Relaxed point defects in InAlN2 (Pmc21)

Each is one defect in a periodic cell, named by the atoms that it adds and removes. Nearby atoms may have rearranged, and its site needn't be the most stable one. Unless it was free, the lattice is the bulk crystal's, which may come from another functional.

One interstitial Cu atom (Al16CuIn16N32, charge +1), relaxed in r2SCAN:
65
Lattice="-6.5878 5.771 5.3722 -6.5878 5.771 -5.3722 -6.5878 -5.771 5.3722" pbc="T T T"
In -9.869 4.741 -2.678
In -6.595 4.742 -2.678
N -9.877 6.846 -2.178
N -8.232 3.634 -1.863
N -4.963 3.631 -1.862
In -10.029 1.13 -0.135
In -6.435 1.132 -0.137
In -3.265 1.015 0.007
Al -11.537 3.83 0.015
Al -8.232 3.802 0.014
Al -4.927 3.831 0.014
In -13.171 6.81 0.028
In -9.881 6.756 0.001
Al -11.526 9.59 -0.001
N -13.178 4.694 0.494
N -9.879 4.656 0.518
N -6.585 4.656 0.519
N -13.171 10.45 0.511
N -11.574 2.139 0.827
N -8.233 2.071 0.811
N -4.891 2.14 0.827
N -11.502 7.893 0.79
Cu -8.23 0.017 1.102
Al -14.82 1.932 2.679
Al -11.535 1.954 2.703
Al -8.232 1.99 2.737
Al -4.93 1.955 2.703
In -13.176 4.734 2.676
In -9.887 4.757 2.7
In -6.578 4.757 2.702
Al -14.82 7.735 2.658
Al -11.502 7.73 2.651
In -9.917 -1.033 2.786
In -6.549 -1.033 2.788
N -16.477 6.862 3.12
N -13.162 6.862 3.119
N -13.175 1.076 3.194
N -9.884 1.106 3.216
N -6.58 1.105 3.216
N -9.881 6.862 3.194
N -8.233 -2.136 3.505
N -4.914 -2.14 3.51
N -14.82 3.635 3.461
N -11.535 3.661 3.497
N -8.233 3.684 3.497
N -4.929 3.661 3.497
Al -14.82 3.707 5.314
In -6.612 -4.757 5.38
Al -8.233 -1.958 5.379
In -13.172 0.986 5.373
In -9.883 1.039 5.4
Al -11.526 3.819 5.371
Al -8.233 3.825 5.371
N -9.874 -1.077 5.866
N -16.457 4.685 5.878
N -13.183 4.685 5.879
N -9.882 4.68 5.883
N -8.232 -3.653 6.184
N -14.82 2.071 6.174
N -11.55 2.122 6.163
N -8.233 2.132 6.169
In -9.876 -1.036 8.048
Al -11.55 1.959 8.024
Al -14.82 1.946 8.054
N -13.172 1.092 8.566

One interstitial Cu atom (Al16CuIn16N32, charge +3, atomic moments summing to 1.7 μB), loosely relaxed in r2SCAN:
65
Lattice="-6.5878 5.771 5.3722 -6.5878 5.771 -5.3722 -6.5878 -5.771 5.3722" pbc="T T T"
In -6.608 4.7 -2.728
N -9.877 6.802 -2.193
N -8.242 3.609 -1.917
N -4.948 3.676 -1.918
In -9.875 0.853 -0.145
Al -11.587 3.801 -0.072
Al -8.163 3.8 -0.071
In -6.546 0.955 -0.043
Al -4.939 3.807 -0.046
In -13.151 6.74 0.026
In -9.875 6.75 -0.005
Al -11.521 9.53 -0.031
In -3.288 1.047 0.071
N -13.177 4.645 0.486
N -6.574 4.646 0.486
N -13.172 10.409 0.457
N -9.875 4.544 0.576
N -11.496 2.08 0.816
N -8.256 2.079 0.816
N -4.971 2.112 0.802
N -11.511 7.837 0.793
Cu -9.877 2.848 1.725
In -6.555 -1.071 2.644
In -3.288 -1.066 2.64
In -9.875 -1.05 2.645
Al -14.818 7.691 2.64
Al -14.835 1.921 2.687
Al -4.918 1.921 2.686
In -13.194 4.73 2.652
In -6.558 4.731 2.651
Al -11.539 7.753 2.67
Al -11.701 1.845 2.753
Al -8.052 1.845 2.753
In -9.875 4.976 2.917
N -9.877 1.139 3.101
N -16.463 6.809 3.112
N -13.254 1.007 3.215
N -6.499 1.008 3.215
N -13.167 6.84 3.17
N -9.876 6.985 3.255
N -11.507 3.612 3.421
N -8.245 3.612 3.422
N -4.922 -2.162 3.455
N -8.215 -2.096 3.455
N -14.816 3.623 3.464
N -4.937 3.623 3.465
In -6.618 -4.816 5.329
Al -8.224 -1.964 5.327
Al -14.817 3.759 5.341
Al -11.521 3.771 5.343
Al -8.23 3.771 5.343
In -13.189 0.97 5.399
In -9.873 0.993 5.371
N -9.876 -1.116 5.813
N -13.167 4.638 5.829
N -9.876 4.668 5.798
N -16.463 4.611 5.852
N -11.526 2.08 6.131
N -8.224 2.081 6.132
N -8.193 -3.66 6.175
N -14.828 2.067 6.166
In -9.876 -1.081 7.995
Al -11.52 1.92 8.011
Al -14.8 1.982 8.043
N -13.172 1.069 8.541

One interstitial Cu atom (Al16CuIn16N32, charge +2, atomic moments summing to 0.9 μB), loosely relaxed in r2SCAN:
65
Lattice="-6.5878 5.771 5.3722 -6.5878 5.771 -5.3722 -6.5878 -5.771 5.3722" pbc="T T T"
In -6.588 4.712 -2.717
N -9.877 6.803 -2.179
N -8.231 3.618 -1.924
N -4.936 3.66 -1.91
In -9.878 0.856 -0.136
Al -11.606 3.786 -0.076
Al -8.145 3.788 -0.076
In -6.536 0.96 -0.035
Al -4.93 3.799 -0.035
In -13.156 6.746 0.023
In -9.877 6.737 0.004
Al -11.518 9.533 -0.029
In -3.289 1.035 0.054
N -9.875 4.531 0.545
N -13.185 4.65 0.486
N -6.565 4.652 0.486
N -13.159 10.413 0.482
N -11.554 2.066 0.789
N -8.201 2.07 0.792
N -4.951 2.107 0.805
N -11.511 7.836 0.793
Cu -9.876 2.805 1.587
In -3.287 -1.06 2.648
Al -14.815 7.694 2.644
In -6.575 -1.059 2.655
In -9.874 -1.035 2.654
Al -14.839 1.924 2.684
Al -11.695 1.891 2.733
Al -8.057 1.894 2.737
Al -4.914 1.926 2.685
In -13.193 4.731 2.663
In -6.557 4.731 2.664
Al -11.53 7.734 2.67
In -9.874 4.886 2.917
N -9.875 1.156 3.074
N -16.463 6.82 3.119
N -13.243 1.022 3.215
N -6.51 1.023 3.215
N -13.167 6.842 3.169
N -9.876 6.93 3.231
N -4.932 -2.153 3.448
N -8.226 -2.111 3.462
N -14.824 3.626 3.468
N -11.543 3.626 3.462
N -8.205 3.629 3.468
N -4.926 3.627 3.468
In -6.63 -4.812 5.336
Al -8.233 -1.973 5.337
In -9.876 1.01 5.349
Al -14.821 3.761 5.343
In -13.183 0.978 5.394
Al -11.538 3.78 5.354
Al -8.211 3.779 5.357
N -9.875 -1.101 5.816
N -9.875 4.659 5.815
N -16.463 4.61 5.861
N -13.18 4.641 5.852
N -11.526 2.083 6.14
N -8.225 2.082 6.14
N -8.215 -3.664 6.177
N -14.83 2.065 6.165
In -9.875 -1.072 7.998
Al -11.524 1.923 8.016
Al -14.809 1.963 8.042
N -13.173 1.071 8.54

One interstitial Be atom (Al16BeIn16N32, charge +2), loosely relaxed in r2SCAN:
65
Lattice="-6.5878 5.771 5.3722 -6.5878 5.771 -5.3722 -6.5878 -5.771 5.3722" pbc="T T T"
In -6.562 4.773 -2.74
N -9.879 6.858 -2.193
N -8.221 3.689 -1.942
N -4.947 3.671 -1.916
In -9.878 0.793 -0.173
Al -11.656 3.895 -0.114
Al -8.105 3.894 -0.113
In -13.15 1.04 -0.007
In -6.607 1.042 -0.009
In -3.291 1.068 0.007
Al -4.93 3.83 -0.046
In -9.88 6.776 -0.01
Al -11.529 9.55 -0.033
N -9.88 4.546 0.534
N -13.213 4.713 0.485
N -6.547 4.712 0.486
N -13.146 10.473 0.463
N -4.971 2.136 0.783
N -11.359 2.202 0.791
N -8.399 2.2 0.79
N -11.533 7.85 0.778
Be -9.884 2.938 0.949
In -6.609 -1 2.632
In -3.292 -1.004 2.626
Al -14.814 7.75 2.639
In -9.881 -1.004 2.697
Al -14.815 1.966 2.664
Al -11.536 1.965 2.724
Al -8.223 1.965 2.721
Al -4.944 1.965 2.664
In -13.191 4.778 2.68
In -6.568 4.779 2.681
Al -11.539 7.747 2.663
In -9.879 4.846 2.824
N -13.166 1.104 3.145
N -6.594 1.103 3.144
N -16.468 6.858 3.104
N -9.88 1.119 3.177
N -13.19 6.888 3.189
N -9.88 6.918 3.185
N -4.95 -2.082 3.43
N -8.226 -2.099 3.456
N -14.826 3.662 3.463
N -11.535 3.683 3.463
N -8.223 3.683 3.462
N -4.933 3.661 3.463
Al -8.242 -1.942 5.326
In -13.15 1.039 5.338
In -6.608 1.041 5.337
Al -14.818 3.777 5.339
Al -11.536 3.842 5.344
Al -8.222 3.841 5.343
In -9.882 1.04 5.375
N -9.879 -1.085 5.817
N -13.201 4.703 5.834
N -9.879 4.712 5.82
N -16.467 4.601 5.885
N -11.53 2.147 6.143
N -8.23 2.146 6.143
N -8.199 -3.636 6.155
N -14.815 2.077 6.151
In -9.88 -1.057 7.975
Al -14.808 1.976 8.036
Al -11.534 1.979 8.012
N -13.157 1.116 8.563

One interstitial S atom (Al16In16N32S, charge -2), loosely relaxed in r2SCAN:
65
Lattice="-6.5878 5.771 5.3722 -6.5878 5.771 -5.3722 -6.5878 -5.771 5.3722" pbc="T T T"
In -6.568 4.781 -2.7
N -9.871 6.889 -2.188
N -8.232 3.714 -1.94
N -4.983 3.617 -1.849
Al -8.232 3.993 -0.084
Al -11.703 9.509 -0.081
In -3.302 0.996 -0.012
In -9.887 1.067 -0.008
In -6.576 1.068 -0.009
Al -11.528 3.829 0.022
Al -4.937 3.83 0.021
In -13.197 6.707 0.046
In -9.904 6.912 -0.004
N -9.911 4.802 0.435
N -6.553 4.802 0.435
N -13.243 10.445 0.502
N -13.181 4.627 0.582
N -11.538 2.117 0.804
N -4.927 2.118 0.805
N -8.233 2.447 0.786
N -11.603 7.859 0.825
S -8.229 -0.031 1.407
Al -8.233 1.923 2.644
In -9.826 4.738 2.606
In -6.638 4.738 2.606
In -9.957 -1.087 2.678
In -6.508 -1.087 2.681
In -3.309 -0.991 2.672
Al -11.514 1.941 2.681
Al -4.95 1.942 2.682
Al -14.821 1.965 2.681
Al -11.549 7.71 2.683
Al -14.82 7.752 2.683
In -16.5 4.738 2.802
In -13.14 4.737 2.805
N -13.182 1.119 3.184
N -9.891 6.845 3.176
N -16.444 6.872 3.19
N -13.195 6.872 3.189
N -9.97 1.089 3.305
N -6.493 1.089 3.307
N -11.43 3.64 3.405
N -5.033 3.641 3.407
N -4.894 -2.155 3.523
N -14.821 3.65 3.506
N -8.232 3.634 3.498
N -8.233 -2.174 3.573
Al -11.35 3.736 5.29
In -6.577 -4.774 5.36
Al -8.232 -2 5.419
In -9.854 0.936 5.417
In -13.148 1.141 5.368
Al -8.232 3.785 5.364
Al -14.819 3.892 5.404
N -16.748 4.549 5.681
N -12.894 4.547 5.674
N -9.811 4.673 5.874
N -9.871 -1.144 5.953
N -8.233 -3.711 6.187
N -11.449 2.086 6.196
N -8.232 2.097 6.183
N -14.82 2.166 6.209
Al -11.503 1.939 8.055
Al -14.82 1.962 8.084
N -13.162 1.074 8.548

One interstitial S atom (Al16In16N32S), loosely relaxed in r2SCAN:
65
Lattice="-6.5878 5.771 5.3722 -6.5878 5.771 -5.3722 -6.5878 -5.771 5.3722" pbc="T T T"
In -6.644 4.731 -2.611
N -9.891 6.86 -2.193
N -8.347 3.583 -1.987
N -4.962 3.634 -1.88
Al -8.736 3.534 -0.183
In -9.998 0.903 -0.039
In -6.61 1.082 -0.033
In -3.299 1.053 -0.043
Al -11.676 3.798 -0.043
Al -4.757 3.828 -0.019
In -9.831 6.78 0.001
Al -11.528 9.532 0.038
In -13.226 0.995 0.065
N -13.22 4.688 0.503
N -10.122 4.654 0.471
N -13.186 10.416 0.529
S -7.538 5.057 0.664
N -8.354 2.004 0.763
N -11.562 2.104 0.768
N -4.952 2.148 0.795
N -11.529 7.834 0.791
In -6.62 -1.017 2.624
In -3.364 -0.996 2.628
Al -11.523 1.969 2.638
In -9.853 4.742 2.642
Al -14.857 7.665 2.611
In -9.897 -1.019 2.704
Al -8.265 1.947 2.663
Al -14.856 1.972 2.667
Al -4.955 1.953 2.677
In -13.181 4.757 2.677
Al -11.543 7.706 2.656
In -6.522 4.807 2.94
N -13.187 1.109 3.142
N -6.607 1.089 3.143
N -9.916 1.089 3.183
N -16.51 6.826 3.159
N -13.197 6.866 3.163
N -9.885 6.861 3.152
N -8.242 -2.107 3.469
N -4.986 -2.1 3.463
N -8.235 3.628 3.502
N -4.902 3.612 3.539
N -14.832 3.669 3.48
N -11.531 3.659 3.467
Al -8.193 -1.965 5.338
In -6.591 1.002 5.335
In -13.09 1.403 5.268
Al -14.855 3.89 5.347
Al -11.491 3.918 5.331
In -9.923 1.008 5.373
Al -8.254 3.787 5.375
N -9.741 -1.086 5.846
N -13.175 4.74 5.817
N -9.858 4.744 5.835
N -16.513 4.655 5.903
N -12.387 -0.631 6.111
N -8.244 2.077 6.131
N -8.26 -3.645 6.171
N -14.831 2.244 6.172
N -11.441 2.283 6.2
In -9.9 -1.048 8.001
Al -14.821 1.97 8.031
Al -11.551 1.97 8.046
N -13.188 1.146 8.628

One interstitial S atom (Al16In16N32S, charge +2, atomic moments summing to 1.4 μB), loosely relaxed in r2SCAN:
65
Lattice="-6.5878 5.771 5.3722 -6.5878 5.771 -5.3722 -6.5878 -5.771 5.3722" pbc="T T T"
In -6.599 4.194 -2.917
In -9.856 4.764 -2.695
N -10.024 6.857 -2.202
N -8.271 3.573 -1.876
N -4.879 3.569 -1.881
Al -11.506 3.872 -0.055
In -13.145 1.043 0.023
In -9.818 0.981 -0.043
In -6.566 1.006 -0.037
In -3.296 1.008 0.025
Al -8.208 3.809 -0.005
Al -4.933 3.808 -0.006
In -13.166 6.785 -0.003
In -9.891 6.809 -0.04
Al -11.477 9.569 -0.047
N -13.164 10.442 0.405
N -13.151 4.681 0.494
N -9.847 4.703 0.484
N -6.573 4.642 0.564
N -11.446 2.154 0.729
N -8.209 2.104 0.779
N -4.942 2.111 0.781
N -11.53 7.897 0.813
Al -10.994 2.246 2.498
Al -8.111 1.951 2.645
Al -4.998 1.956 2.65
Al -15.118 2.058 2.643
In -9.85 -1.039 2.67
In -6.563 -1.008 2.657
In -13.16 4.718 2.661
In -9.787 4.857 2.655
Al -14.855 7.645 2.671
Al -11.475 7.644 2.675
In -6.561 4.724 2.77
N -9.703 1.085 3.167
N -6.563 1.076 3.195
N -16.478 6.834 3.177
N -13.163 6.84 3.155
N -9.842 6.877 3.228
S -12.369 0.681 3.337
N -8.202 -2.081 3.497
N -4.919 -2.084 3.465
N -13.922 0.873 3.489
N -8.238 3.639 3.455
N -4.908 3.639 3.469
N -14.838 3.679 3.481
N -11.446 3.723 3.462
Al -8.261 3.799 5.316
Al -8.21 -1.929 5.358
In -9.863 1.025 5.359
Al -14.809 3.823 5.361
Al -11.505 3.822 5.357
N -9.874 -1.085 5.844
In -13.213 0.98 5.843
N -13.157 4.668 5.84
N -16.457 4.676 5.868
N -9.86 4.678 5.867
N -8.222 -3.645 6.183
N -11.493 2.135 6.185
N -8.216 2.128 6.177
N -14.881 2.156 6.223
In -9.903 -1.002 8.014
Al -14.833 2.005 8.106
Al -11.485 1.992 8.076
N -13.161 1.108 8.539

One interstitial S atom (Al16In16N32S, charge -1, atomic moments summing to 0.8 μB), loosely relaxed in r2SCAN:
65
Lattice="-6.5878 5.771 5.3722 -6.5878 5.771 -5.3722 -6.5878 -5.771 5.3722" pbc="T T T"
In -6.58 4.773 -2.701
N -9.877 6.879 -2.181
N -8.232 3.697 -1.919
N -4.988 3.621 -1.848
Al -8.234 3.954 -0.058
Al -11.718 9.537 -0.055
In -3.296 1.006 -0.006
In -9.904 1.097 -0.027
In -6.557 1.118 -0.037
Al -11.526 3.831 0.028
Al -4.937 3.834 0.024
In -13.199 6.732 0.032
In -9.91 6.869 0
N -9.903 4.768 0.465
N -6.564 4.767 0.463
N -13.262 10.457 0.505
N -13.179 4.646 0.561
N -11.546 2.13 0.812
N -4.916 2.134 0.813
N -8.236 2.362 0.775
N -11.589 7.872 0.81
S -8.199 -0.218 1.274
Al -8.229 1.919 2.638
In -9.84 4.744 2.639
In -6.627 4.744 2.637
In -9.956 -1.078 2.725
In -3.294 -0.997 2.672
Al -11.514 1.943 2.682
Al -4.949 1.946 2.684
Al -14.82 1.953 2.683
Al -14.822 7.75 2.675
Al -11.544 7.716 2.674
In -6.501 -1.076 2.755
In -16.504 4.747 2.771
In -13.141 4.745 2.774
N -13.174 1.109 3.19
N -16.45 6.871 3.18
N -13.191 6.872 3.174
N -9.89 6.854 3.178
N -9.926 1.084 3.251
N -6.533 1.09 3.263
N -11.455 3.638 3.443
N -5.012 3.641 3.441
N -4.883 -2.154 3.527
N -8.233 3.629 3.486
N -14.824 3.652 3.491
N -8.234 -2.165 3.571
Al -11.337 3.762 5.319
In -6.582 -4.765 5.366
Al -8.233 -1.993 5.42
In -9.854 0.959 5.396
In -13.148 1.098 5.372
Al -14.834 3.816 5.354
Al -8.234 3.79 5.355
N -16.799 4.646 5.747
N -12.85 4.646 5.73
N -9.873 -1.123 5.933
N -9.796 4.685 5.877
N -8.233 -3.697 6.193
N -14.822 2.144 6.196
N -11.465 2.097 6.182
N -8.236 2.103 6.175
Al -11.507 1.942 8.048
Al -14.82 1.963 8.079
N -13.163 1.083 8.549

One interstitial S atom (Al16In16N32S, charge +1, atomic moments summing to 0.7 μB), loosely relaxed in r2SCAN:
65
Lattice="-6.5878 5.771 5.3722 -6.5878 5.771 -5.3722 -6.5878 -5.771 5.3722" pbc="T T T"
In -6.574 4.733 -2.727
In -9.864 4.762 -2.682
N -9.853 6.868 -2.182
N -8.221 3.667 -1.871
N -4.987 3.612 -1.818
In -9.92 1.444 -0.119
In -13.146 1.014 0.009
In -6.581 1.026 0.008
In -3.272 1.008 -0.021
Al -11.545 3.905 -0.018
Al -8.189 3.894 -0.007
In -9.855 6.839 -0.011
Al -11.757 9.548 -0.026
Al -4.949 3.764 0.059
N -13.175 4.728 0.488
N -9.867 4.722 0.475
N -13.311 10.461 0.486
N -6.544 4.664 0.55
N -10.661 -0.738 0.822
S -9.017 -0.744 0.764
N -4.916 2.075 0.818
N -11.58 2.234 0.831
N -8.191 2.217 0.807
N -11.523 7.899 0.807
Al -14.786 1.9 2.638
In -13.102 4.786 2.644
In -6.584 -1.022 2.676
Al -4.916 1.935 2.681
Al -11.501 1.965 2.696
Al -8.225 1.964 2.682
In -16.422 4.729 2.734
In -9.852 4.759 2.656
In -6.582 4.76 2.718
Al -11.507 7.724 2.688
Al -14.773 7.75 2.679
In -9.925 -0.959 3.137
N -13.133 1.063 3.182
N -6.576 1.091 3.173
N -16.45 6.87 3.152
N -13.158 6.865 3.196
N -9.855 6.868 3.161
N -9.863 1.151 3.281
N -14.724 3.607 3.397
N -8.203 -2.143 3.523
N -4.92 -2.112 3.491
N -4.919 3.646 3.5
N -11.494 3.67 3.479
N -8.227 3.66 3.48
Al -14.333 3.552 5.185
In -6.59 1.035 5.348
Al -11.401 3.813 5.348
Al -8.28 3.813 5.35
Al -8.187 -1.988 5.403
In -13.068 0.917 5.357
In -9.839 1.041 5.473
N -9.863 -1.11 5.873
N -12.979 4.672 5.86
N -9.847 4.693 5.888
N -8.215 -3.688 6.158
N -14.716 2.037 6.152
N -11.509 2.124 6.166
N -8.199 2.135 6.188
Al -11.535 1.975 8.031
Al -14.788 1.95 8.05
N -13.14 1.093 8.569

One interstitial F atom (Al16FIn16N32, charge -1), loosely relaxed in r2SCAN:
65
Lattice="-6.5878 5.771 5.3722 -6.5878 5.771 -5.3722 -6.5878 -5.771 5.3722" pbc="T T T"
In -6.576 4.764 -2.707
N -9.865 6.871 -2.192
N -4.96 3.638 -1.879
N -8.232 3.689 -1.927
Al -8.232 3.887 -0.058
In -9.851 1.016 0.022
In -6.613 1.017 0.022
In -3.298 1.012 -0.012
Al -11.522 3.813 -0.005
Al -4.943 3.814 -0.006
In -13.172 6.773 0.012
In -9.886 6.822 -0.005
Al -11.555 9.571 -0.04
N -13.173 4.662 0.515
N -9.889 4.718 0.476
N -6.576 4.718 0.476
N -13.189 10.442 0.479
N -8.232 2.248 0.741
N -11.524 2.11 0.797
N -4.94 2.11 0.796
N -11.539 7.889 0.806
F -8.233 0.104 1.795
Al -8.232 1.842 2.62
In -9.906 -1.03 2.683
In -6.559 -1.03 2.684
In -3.3 -1.007 2.666
Al -14.82 1.96 2.671
Al -11.541 1.961 2.681
Al -4.923 1.961 2.681
In -9.854 4.723 2.662
In -6.611 4.723 2.663
In -16.465 4.759 2.705
In -13.175 4.759 2.706
Al -14.82 7.739 2.681
Al -11.534 7.72 2.679
N -13.187 1.1 3.181
N -6.495 1.103 3.25
N -9.883 6.845 3.175
N -16.459 6.867 3.189
N -13.181 6.867 3.189
N -9.969 1.103 3.25
N -8.232 -2.139 3.502
N -4.917 -2.133 3.494
N -8.233 3.59 3.466
N -14.82 3.653 3.485
N -11.517 3.666 3.455
N -4.947 3.665 3.454
Al -11.498 3.8 5.333
Al -8.233 3.789 5.342
In -6.578 -4.759 5.361
Al -8.231 -1.971 5.366
In -9.881 1.003 5.385
In -13.167 1.051 5.368
Al -14.82 3.83 5.372
N -16.536 4.638 5.815
N -13.105 4.639 5.815
N -9.878 -1.109 5.886
N -9.865 4.672 5.852
N -8.232 -3.674 6.167
N -14.821 2.125 6.178
N -11.514 2.118 6.18
N -8.233 2.105 6.176
Al -11.519 1.949 8.052
Al -14.82 1.955 8.057
N -13.171 1.074 8.548

One interstitial F atom (Al16FIn16N32, charge +1), loosely relaxed in r2SCAN:
65
Lattice="-6.5878 5.771 5.3722 -6.5878 5.771 -5.3722 -6.5878 -5.771 5.3722" pbc="T T T"
In -6.739 4.66 -2.692
N -9.823 6.756 -2.113
N -8.291 3.503 -1.858
N -4.979 3.703 -1.911
N -8.14 6.42 -1.897
In -13.144 1.036 0.001
In -9.83 1.038 -0.047
In -6.556 1.028 -0.021
In -3.282 1 -0.011
Al -11.521 3.827 -0.025
Al -8.233 3.805 -0.017
Al -4.932 3.837 -0.031
In -13.16 6.797 -0.004
Al -11.518 9.609 0.003
In -9.892 6.793 0.093
N -13.16 4.689 0.486
N -9.875 4.68 0.506
N -6.583 4.681 0.481
N -13.177 10.48 0.519
N -11.483 2.125 0.794
N -8.19 2.115 0.801
N -4.897 2.13 0.798
N -11.542 7.918 0.808
Al -11.156 2.056 2.611
Al -14.981 2.166 2.556
In -3.29 -1.137 2.672
In -9.896 -0.992 2.666
In -6.583 -1.01 2.66
Al -8.104 1.971 2.669
Al -4.93 1.984 2.662
In -13.12 4.759 2.66
In -9.823 4.8 2.692
In -6.558 4.772 2.674
Al -14.827 7.655 2.653
Al -11.54 7.758 2.68
N -16.504 6.858 3.147
N -9.674 1.097 3.188
N -6.49 1.086 3.187
N -13.158 6.845 3.171
N -9.885 6.895 3.192
F -12.323 0.898 3.29
N -8.24 -2.065 3.471
N -4.969 -2.14 3.474
N -14.814 3.733 3.467
N -11.476 3.657 3.467
N -8.187 3.673 3.476
N -4.911 3.652 3.489
Al -8.228 -1.901 5.326
Al -11.533 3.802 5.348
In -13.322 1.007 5.419
In -9.887 1.03 5.355
Al -8.219 3.81 5.352
Al -14.83 3.855 5.363
N -13.162 4.69 5.845
N -9.879 -1.076 5.853
N -16.472 4.716 5.855
N -9.874 4.663 5.867
N -8.223 -3.61 6.114
N -11.585 2.085 6.117
N -8.228 2.111 6.157
N -14.87 2.191 6.216
In -9.906 -0.972 8.03
Al -11.561 1.948 8.016
Al -14.831 2.006 8.077
N -13.193 1.101 8.563

One interstitial F atom (Al16FIn16N32, charge +3), loosely relaxed in r2SCAN:
65
Lattice="-6.5878 5.771 5.3722 -6.5878 5.771 -5.3722 -6.5878 -5.771 5.3722" pbc="T T T"
In -6.553 4.522 -2.766
N -10.022 7.369 -2.49
N -9.218 6.479 -2.013
N -8.163 3.569 -1.856
N -4.87 3.676 -1.904
In -13.102 1.012 -0.049
In -9.828 1.008 -0.02
In -6.579 0.988 -0.031
In -3.269 1.038 -0.002
Al -11.501 3.811 0.004
Al -8.193 3.785 0.009
Al -4.884 3.841 -0.033
In -13.142 6.794 -0.006
Al -11.471 9.59 -0.023
In -9.843 6.708 0.291
N -9.841 4.625 0.547
N -13.125 4.69 0.491
N -6.551 4.688 0.471
N -13.134 10.465 0.5
N -4.954 2.131 0.742
N -11.485 2.102 0.795
N -8.194 2.101 0.81
N -11.489 7.893 0.791
In -3.246 -1.313 2.64
In -9.82 -1.008 2.648
Al -11.293 2.044 2.623
Al -14.801 2.149 2.559
Al -5.202 2.099 2.584
In -6.547 -1.012 2.678
Al -8.224 1.942 2.68
In -16.44 4.743 2.682
In -9.831 4.747 2.749
In -13.094 4.786 2.657
In -6.601 4.776 2.696
Al -14.767 7.649 2.673
Al -11.484 7.728 2.689
F -12.925 1.173 3.14
N -9.834 1.075 3.205
N -6.619 1.08 3.195
N -16.427 6.848 3.179
N -13.11 6.857 3.175
N -9.834 6.869 3.169
N -8.195 -2.09 3.476
N -4.931 -2.143 3.505
N -11.493 3.647 3.493
N -8.196 3.641 3.493
N -14.725 3.701 3.485
N -4.953 3.706 3.477
Al -8.181 -1.926 5.339
In -9.814 1.002 5.385
Al -14.767 3.832 5.358
Al -11.501 3.822 5.362
Al -8.195 3.807 5.358
In -13.116 1.009 5.65
N -16.42 4.674 5.843
N -9.834 -1.103 5.877
N -13.129 4.671 5.878
N -9.841 4.697 5.879
N -8.145 -3.659 6.113
N -14.787 2.133 6.17
N -11.451 2.13 6.176
N -8.188 2.126 6.185
Al -11.478 1.935 8.063
Al -14.784 1.998 8.079
N -13.142 1.101 8.514

One interstitial F atom (Al16FIn16N32, atomic moments summing to 0.7 μB), loosely relaxed in r2SCAN:
65
Lattice="-6.5878 5.771 5.3722 -6.5878 5.771 -5.3722 -6.5878 -5.771 5.3722" pbc="T T T"
In -6.681 4.634 -2.69
In -9.867 4.767 -2.666
N -10.091 6.873 -2.206
N -8.306 3.534 -1.868
N -4.953 3.669 -1.909
N -7.622 6.409 -1.896
In -9.842 1.026 -0.051
In -13.172 1.047 0.04
In -6.585 1.02 -0.047
In -3.32 1.015 0.01
Al -11.52 3.836 -0.035
Al -8.23 3.816 -0.022
Al -4.952 3.831 -0.03
In -9.889 6.82 -0.041
Al -11.535 9.603 -0.008
N -13.171 4.675 0.488
N -9.876 4.703 0.486
N -6.584 4.668 0.522
N -13.183 10.475 0.512
N -11.481 2.135 0.799
N -8.209 2.123 0.781
N -4.962 2.136 0.77
N -11.538 7.905 0.795
Al -15.09 2.003 2.647
Al -5.028 2.002 2.647
Al -11.102 2.071 2.609
Al -14.848 7.677 2.649
In -9.885 -0.98 2.679
In -6.586 -0.994 2.67
Al -8.103 2.005 2.652
In -13.168 4.704 2.665
In -9.841 4.829 2.668
In -6.579 4.816 2.693
Al -11.535 7.737 2.666
N -16.506 6.843 3.146
N -13.179 6.828 3.145
N -9.609 1.111 3.18
N -6.564 1.097 3.191
N -9.891 6.897 3.207
F -12.012 0.783 3.352
N -8.239 -2.076 3.482
N -4.95 -2.11 3.464
N -14.848 3.66 3.477
N -11.477 3.659 3.469
N -8.212 3.703 3.469
N -4.963 3.684 3.482
Al -8.241 -1.932 5.347
In -9.873 1.028 5.34
In -13.266 0.994 5.418
In -6.581 1.022 5.366
Al -14.837 3.826 5.367
Al -11.527 3.806 5.359
Al -8.237 3.823 5.351
N -13.174 4.681 5.844
N -9.89 -1.081 5.851
N -16.48 4.704 5.861
N -9.882 4.675 5.876
N -11.564 2.09 6.128
N -8.257 -3.629 6.171
N -8.233 2.122 6.155
N -14.869 2.159 6.211
In -9.913 -1.007 8.032
Al -11.547 1.971 8.026
Al -14.842 2.002 8.073
N -13.192 1.136 8.586

One interstitial F atom (Al16FIn16N32, charge +2, atomic moments summing to 0.7 μB), loosely relaxed in r2SCAN:
65
Lattice="-6.5878 5.771 5.3722 -6.5878 5.771 -5.3722 -6.5878 -5.771 5.3722" pbc="T T T"
In -6.61 4.563 -2.733
N -9.957 6.843 -2.142
N -8.225 3.556 -1.881
N -4.908 3.673 -1.898
N -8.562 6.443 -1.864
In -13.139 1.034 -0.023
In -9.831 1.034 -0.024
In -6.567 1.025 -0.016
In -3.292 1.011 -0.038
Al -11.518 3.823 -0.013
Al -8.223 3.817 -0.022
Al -4.907 3.834 -0.025
In -13.151 6.798 -0.018
Al -11.493 9.603 -0.014
In -9.891 6.76 0.177
N -13.15 4.692 0.487
N -9.87 4.663 0.51
N -6.57 4.687 0.466
N -13.157 10.484 0.51
N -11.498 2.115 0.798
N -8.196 2.129 0.794
N -4.909 2.129 0.784
N -11.53 7.918 0.805
Al -15.014 2.197 2.519
In -3.279 -1.184 2.647
Al -11.234 2.035 2.622
Al -4.992 2.013 2.645
In -9.853 -1.003 2.658
In -6.564 -1.001 2.663
Al -8.151 1.968 2.664
In -13.117 4.767 2.658
In -9.833 4.762 2.702
In -6.569 4.757 2.681
Al -14.792 7.662 2.656
Al -11.512 7.733 2.68
N -9.742 1.09 3.184
N -6.539 1.096 3.177
N -13.137 6.849 3.177
N -16.461 6.878 3.171
N -9.857 6.873 3.16
F -12.56 0.958 3.262
N -8.212 -2.078 3.467
N -4.946 -2.128 3.485
N -11.492 3.646 3.476
N -14.804 3.722 3.465
N -8.193 3.664 3.483
N -4.915 3.674 3.48
Al -8.212 -1.9 5.324
In -9.846 1.026 5.357
Al -14.807 3.847 5.355
Al -11.521 3.814 5.351
Al -8.208 3.814 5.353
In -13.206 1.007 5.553
N -16.45 4.703 5.85
N -9.862 -1.075 5.863
N -13.151 4.686 5.85
N -9.861 4.682 5.866
N -8.219 -3.627 6.099
N -11.512 2.112 6.149
N -8.207 2.122 6.164
N -14.826 2.163 6.184
In -9.896 -0.956 8.038
Al -11.518 1.954 8.041
Al -14.804 2 8.07
N -13.163 1.098 8.538
